Relaxed crystal structures

CaAl2O4 (P21/c), relaxed in PBEsol:
{"group": "P2_1/c", "cell": {"a": 7.906, "b": 8.598, "c": 10.281, "beta": 94.98}, "sites": [["Ca", "4e", 0.4996, 0.2141, 0.372], ["Ca", "4e", 0.0353, 0.2405, 0.354], ["Al", "4e", 0.2725, 0.0592, 0.1317], ["Al", "4e", 0.2072, 0.8917, 0.3838], ["Al", "4e", 0.1965, 0.097, 0.6095], ["Al", "4e", 0.322, 0.9449, 0.8613], ["O", "4e", 0.2695, 0.2447, 0.2093], ["O", "4e", 0.3514, 0.7421, 0.4281], ["O", "4e", 0.1463, 0.9339, 0.2177], ["O", "4e", 0.2177, 0.9225, 0.7016], ["O", "4e", 0.2272, 0.0793, 0.9619], ["O", "4e", 0.2873, 0.0663, 0.4598], ["O", "4e", 0.4772, 0.9816, 0.1701], ["O", "4e", 0.9883, 0.1584, 0.559]]}
